Relaxed surfaces of OsSe2 (Pa-3)

Miller indices refer to the conventional cell with roughly a = 6.0 Å. A slab's termination, or an adsorbate's site, needn't be the most stable one. Unless it was free, the lattice is the bulk crystal's, which may come from another functional.

A (100) slab (8 Os and 16 Se atoms), relaxed in r2SCAN+rVV10:
24
Lattice="5.9576 0 0 0 5.9576 0 0 0 24.7657" pbc="T T F"
Se 2.228 2.22 7.196
Se 0.751 5.199 7.196
Os 2.919 0.06 8.031
Os 0.06 3.038 8.031
Se 5.221 0.753 8.593
Se 3.715 3.732 8.593
Se 2.244 0.715 10.174
Se 0.735 3.694 10.174
Os 2.981 2.957 10.881
Os 5.956 5.936 10.881
Se 5.232 2.231 11.629
Se 3.705 5.21 11.629
Se 2.253 2.231 13.137
Se 0.726 5.21 13.137
Os 0.002 2.957 13.884
Os 2.977 5.936 13.884
Se 5.222 0.715 14.592
Se 3.714 3.694 14.592
Se 2.242 0.753 16.173
Se 0.737 3.732 16.173
Os 5.898 0.06 16.734
Os 3.039 3.038 16.734
Se 5.206 2.22 17.569
Se 3.73 5.199 17.569

A (111) slab (12 Os and 24 Se atoms), relaxed in r2SCAN+rVV10:
36
Lattice="8.4253 0 0 4.2127 7.2965 0 0 0 23.8621" pbc="T T F"
Se 4.581 0.154 7.374
Se 2.056 3.252 7.374
Se 6.001 3.89 7.374
Se 0 0 7.944
Os 4.213 2.432 8.466
Os 8.317 2.498 8.537
Os 10.529 5.954 8.537
Os 6.43 6.142 8.537
Se 8.425 4.864 9.058
Se 3.085 0.699 9.826
Se 6.277 2.322 9.826
Se 3.275 4.275 9.826
Se 9.432 1.848 10.606
Se 5.31 5.5 10.606
Se 10.534 7.244 10.606
Se 8.425 4.864 11.519
Os 0 0 11.931
Os 4.213 0 11.931
Os 2.106 3.648 11.931
Os 6.319 3.648 11.931
Se 4.213 2.432 12.343
Se 2.104 0.052 13.256
Se 7.328 1.796 13.256
Se 3.206 5.448 13.256
Se 9.363 3.022 14.036
Se 6.361 4.974 14.036
Se 9.553 6.597 14.036
Se 4.213 2.432 14.804
Os 6.208 1.155 15.325
Os 2.109 1.343 15.325
Os 4.321 4.799 15.325
Os 8.425 4.864 15.396
Se 0 0 15.918
Se 6.637 3.406 16.488
Se 10.582 4.045 16.488
Se 8.057 7.142 16.488

A (110) slab (12 Os and 24 Se atoms), relaxed in r2SCAN+rVV10:
36
Lattice="5.9576 0 0 0 8.4253 0 0 0 27.0747" pbc="T T F"
Se 3.381 0.081 7.278
Se 5.157 5.324 8.247
Se 0.617 7.335 8.215
Os 2.978 6.448 8.392
Os 3.119 2.05 8.485
Se 5.432 2.091 9.115
Se 2.194 4.236 9.272
Os 5.931 4.23 10.347
Se 2.3 1.035 10.434
Se 3.745 7.392 10.407
Os 0.048 8.41 10.373
Se 3.717 4.2 11.413
Se 0.739 6.316 11.439
Se 5.261 1.088 12.464
Os 2.999 2.115 12.494
Se 0.733 3.141 12.458
Os 2.996 6.298 12.477
Se 5.256 6.322 13.5
Se 2.277 8.423 13.575
Os 0.017 0.021 14.598
Se 3.712 3.178 14.617
Os 0.02 4.204 14.58
Se 2.282 5.231 14.61
Se 3.718 0.003 15.635
Se 0.738 2.119 15.662
Se 5.278 5.284 16.641
Os 2.952 2.089 16.727
Os 3.027 6.334 16.701
Se 0.766 7.352 16.668
Se 5.173 2.083 17.803
Se 2.453 4.228 17.96
Os 0.14 4.269 18.59
Os 5.957 8.296 18.683
Se 2.178 0.995 18.827
Se 3.596 7.409 18.86
Se 0.402 6.238 19.797

A (210) slab (16 Os and 32 Se atoms), relaxed in r2SCAN+rVV10:
48
Lattice="5.9576 0 0 0 13.3216 0 0 0 25.7572" pbc="T T F"
Se 3.759 7.013 7.262
Se 5.627 10.366 7.288
Os 5.943 8.036 7.735
Se 2.343 8.964 7.812
Se 0.766 5.682 7.903
Os 2.925 5.425 8.962
Os 5.835 11.861 9.058
Se 3.524 11.709 9.691
Se 3.735 1.697 9.848
Se 5.199 4.976 9.836
Se 5.196 8.331 9.928
Os 2.942 9.308 10.202
Os 5.887 2.668 10.32
Se 0.757 0.346 10.536
Se 2.222 3.62 10.487
Se 2.241 6.997 10.574
Se 0.688 10.292 10.602
Os 2.991 0.026 11.546
Os 5.957 6.644 11.546
Se 3.701 6.339 12.523
Se 3.697 9.692 12.536
Se 5.224 12.985 12.545
Se 5.227 3.004 12.564
Os 2.97 3.988 12.856
Os 5.949 10.665 12.901
Se 2.245 1.669 13.213
Se 0.718 4.962 13.221
Se 0.723 8.314 13.234
Se 2.249 11.649 13.193
Os 0.012 1.307 14.211
Os 2.978 8.009 14.211
Se 3.736 0.986 15.221
Se 3.667 4.361 15.155
Se 5.22 7.657 15.184
Se 5.201 11.034 15.27
Os 2.908 11.986 15.438
Os 5.92 5.346 15.555
Se 2.217 6.322 15.829
Se 2.22 9.677 15.922
Se 0.756 12.957 15.909
Se 0.545 2.945 16.066
Os 2.856 2.793 16.699
Os 5.903 9.229 16.795
Se 5.322 5.689 17.945
Se 3.745 8.972 17.855
Os 2.964 6.618 18.022
Se 2.649 4.288 18.469
Se 0.78 7.641 18.495
